Relaxed structures: Pnnm PtO2(010) on Pnma YCrO3(001)

3 cells of PtO2(010) on 1 of YCrO3(001), with [101] along [100]; the film is strained by +0.6% and −3.0% in the plane and +1.7% along its normal. The learned potential PET-MAD placed the film on the substrate, for up to three pairs of terminations. DFT then relaxed up to 6 Å on each side of the interface, with the rest of the substrate held and the rest of the film rigid, and the same atoms of each slab alone.

The interface (14 Cr, 102 O, 30 Pt and 14 Y atoms), relaxed in r2SCAN+rVV10:
160
Lattice="5.5269 0 0 0 7.5238 0 0 0 56" pbc="T T F"
O 1.85 0.173 7.564
O 1.851 3.59 7.562
O 0.123 5.643 7.968
Y 2.945 1.884 8.35
Y 2.452 5.644 8.368
Cr 0.182 3.793 8.464
Cr 0.181 7.495 8.466
O 5.232 1.882 8.633
O 3.908 4.142 9.421
O 3.91 7.143 9.422
O 1.081 4.106 10.135
O 1.082 7.176 10.133
O 2.55 1.881 10.495
Y 5.151 5.642 10.903
Cr 2.779 3.77 11.044
Cr 2.78 7.517 11.044
Y 0.353 1.881 11.128
O 2.974 5.643 11.595
O 4.425 0.43 12.073
O 4.425 3.331 12.074
O 1.667 0.408 12.66
O 1.667 3.354 12.66
O 0.196 5.643 13.111
Y 3.141 1.881 13.572
Cr 0 0 13.668
Cr 0 3.762 13.668
Y 2.386 5.643 13.763
O 5.331 1.881 14.225
O 3.859 4.17 14.675
O 3.859 7.116 14.675
O 1.096 4.17 15.273
O 1.096 7.116 15.273
O 2.567 1.881 15.724
Y 5.15 5.643 16.186
Cr 2.764 0 16.281
Cr 2.764 3.762 16.281
Y 0.377 1.881 16.376
O 2.96 5.643 16.838
O 4.431 0.408 17.289
O 4.431 3.354 17.289
O 1.667 0.408 17.887
O 1.667 3.354 17.887
O 0.196 5.643 18.337
Y 3.141 1.881 18.799
Cr 0 0 18.894
Cr 0 3.762 18.894
Y 2.386 5.643 18.99
O 5.331 1.881 19.451
O 3.868 4.163 19.929
O 3.843 7.137 19.885
O 1.085 4.164 20.505
O 1.093 7.116 20.478
O 2.56 1.904 20.97
Y 5.144 5.661 21.408
Cr 2.736 0.018 21.476
Cr 2.749 3.787 21.538
Y 0.36 1.97 21.611
O 2.94 5.669 22.025
O 4.419 0.454 22.457
O 4.387 3.39 22.656
O 1.633 0.417 23.104
O 1.615 3.361 23.106
O 0.161 5.702 23.524
Y 3.156 1.865 23.916
Cr 5.437 0.035 24.079
Y 2.377 5.806 24.195
Cr 0.058 3.856 24.304
O 5.341 1.969 24.914
O 3.752 7.289 25.033
O 1.297 4.511 25.548
O 4.073 4.621 25.474
O 0.738 7.092 25.734
O 2.446 2.071 25.877
Pt 4.578 6.328 26.642
Pt 0.838 1.33 26.695
Pt 2.664 3.8 26.759
O 3.068 5.508 27.71
O 4.925 0.408 27.751
O 1.243 2.924 27.849
O 2.143 0.443 27.902
O 4.068 2.926 27.877
O 0.288 5.435 27.925
Pt 3.605 1.31 28.971
Pt 5.44 3.824 29.008
Pt 1.747 6.344 28.977
O 5.026 2.197 30.086
O 1.344 4.733 30.092
O 3.172 7.231 30.077
O 2.278 2.208 30.175
O 4.088 4.725 30.161
O 0.413 7.226 30.168
Pt 0.837 1.315 31.267
Pt 2.676 3.829 31.268
Pt 4.513 6.336 31.263
O 4.923 0.433 32.349
O 1.238 2.941 32.349
O 3.081 5.449 32.349
O 2.162 0.432 32.469
O 4.004 2.94 32.469
O 0.319 5.448 32.469
Pt 3.603 1.309 33.56
Pt 5.445 3.817 33.56
Pt 1.761 6.325 33.56
O 5.048 2.182 34.649
O 1.364 4.69 34.649
O 3.206 7.198 34.649
O 2.284 2.184 34.77
O 4.126 4.692 34.77
O 0.442 7.2 34.77
Pt 0.841 1.308 35.862
Pt 2.684 3.816 35.862
Pt 4.526 6.324 35.862
O 4.923 0.433 36.952
O 1.238 2.941 36.952
O 3.081 5.449 36.952
O 2.162 0.432 37.072
O 4.004 2.94 37.072
O 0.319 5.448 37.072
Pt 3.603 1.309 38.163
Pt 5.445 3.817 38.163
Pt 1.761 6.325 38.163
O 5.048 2.182 39.252
O 1.364 4.69 39.252
O 3.206 7.198 39.252
O 2.284 2.184 39.373
O 4.126 4.692 39.373
O 0.442 7.2 39.373
Pt 0.841 1.308 40.465
Pt 2.684 3.816 40.465
Pt 4.526 6.324 40.465
O 4.923 0.433 41.555
O 1.238 2.941 41.555
O 3.081 5.449 41.555
O 2.162 0.432 41.675
O 4.004 2.94 41.675
O 0.319 5.448 41.675
Pt 3.603 1.309 42.767
Pt 5.445 3.817 42.767
Pt 1.761 6.325 42.767
O 2.262 2.202 43.931
O 5.042 2.192 43.858
O 1.357 4.7 43.858
O 4.104 4.71 43.931
O 0.419 7.218 43.931
O 3.2 7.208 43.858
Pt 0.845 1.298 45.047
Pt 2.687 3.806 45.047
Pt 4.529 6.314 45.047
O 2.193 0.38 46.151
O 4.987 0.372 46.243
O 1.302 2.88 46.243
O 4.035 2.888 46.151
O 0.351 5.396 46.151
O 3.144 5.388 46.243
Pt 3.547 1.326 47.288
Pt 5.39 3.834 47.288
Pt 1.705 6.342 47.288
O 4.779 2.357 48.413
O 1.095 4.865 48.413
O 2.937 7.373 48.413

The strained slab of Pnnm PtO2(010) alone (60 O and 30 Pt atoms), relaxed in r2SCAN+rVV10:
90
Lattice="5.5269 0 0 0 7.5238 0 0 0 35.84" pbc="T T F"
O 1.916 2.372 6.479
O 3.758 4.88 6.479
O 0.073 7.388 6.479
Pt 0.701 1.284 7.613
Pt 2.544 3.792 7.613
Pt 4.386 6.3 7.613
O 2.168 0.42 8.738
O 4.872 0.36 8.749
O 1.188 2.869 8.749
O 4.01 2.928 8.738
O 0.325 5.436 8.738
O 3.03 5.377 8.749
Pt 3.57 1.327 9.886
Pt 5.412 3.835 9.886
Pt 1.728 6.343 9.886
O 4.991 2.235 10.991
O 1.306 4.743 10.991
O 3.149 7.251 10.991
O 2.24 2.24 11.082
O 4.083 4.748 11.082
O 0.398 7.256 11.082
Pt 0.803 1.354 12.172
Pt 2.645 3.862 12.172
Pt 4.488 6.37 12.172
O 4.894 0.47 13.254
O 1.21 2.978 13.254
O 3.052 5.486 13.254
O 2.133 0.469 13.374
O 3.975 2.977 13.374
O 0.291 5.485 13.374
Pt 3.574 1.345 14.466
Pt 5.417 3.853 14.466
Pt 1.732 6.361 14.466
O 5.02 2.219 15.554
O 1.335 4.727 15.554
O 3.177 7.235 15.554
O 2.255 2.22 15.675
O 4.098 4.728 15.675
O 0.413 7.236 15.675
Pt 0.813 1.344 16.767
Pt 2.655 3.852 16.767
Pt 4.497 6.36 16.767
O 4.894 0.47 17.857
O 1.21 2.978 17.857
O 3.052 5.486 17.857
O 2.133 0.469 17.977
O 3.975 2.977 17.977
O 0.291 5.485 17.977
Pt 3.574 1.345 19.069
Pt 5.417 3.853 19.069
Pt 1.732 6.361 19.069
O 5.02 2.219 20.157
O 1.335 4.727 20.157
O 3.177 7.235 20.157
O 2.255 2.22 20.278
O 4.098 4.728 20.278
O 0.413 7.236 20.278
Pt 0.813 1.344 21.37
Pt 2.655 3.852 21.37
Pt 4.497 6.36 21.37
O 4.894 0.47 22.46
O 1.21 2.978 22.46
O 3.052 5.486 22.46
O 2.133 0.469 22.58
O 3.975 2.977 22.58
O 0.291 5.485 22.58
Pt 3.574 1.345 23.672
Pt 5.417 3.853 23.672
Pt 1.732 6.361 23.672
O 2.233 2.238 24.836
O 5.013 2.229 24.763
O 1.329 4.737 24.763
O 4.075 4.746 24.836
O 3.171 7.245 24.763
O 0.391 7.254 24.836
Pt 0.816 1.334 25.953
Pt 2.658 3.842 25.953
Pt 4.501 6.35 25.953
O 2.164 0.416 27.056
O 4.958 0.408 27.148
O 1.273 2.917 27.148
O 4.007 2.924 27.056
O 0.322 5.432 27.056
O 3.116 5.424 27.148
Pt 3.519 1.363 28.193
Pt 5.361 3.871 28.193
Pt 1.676 6.378 28.193
O 4.751 2.393 29.318
O 1.066 4.901 29.318
O 2.908 7.409 29.318
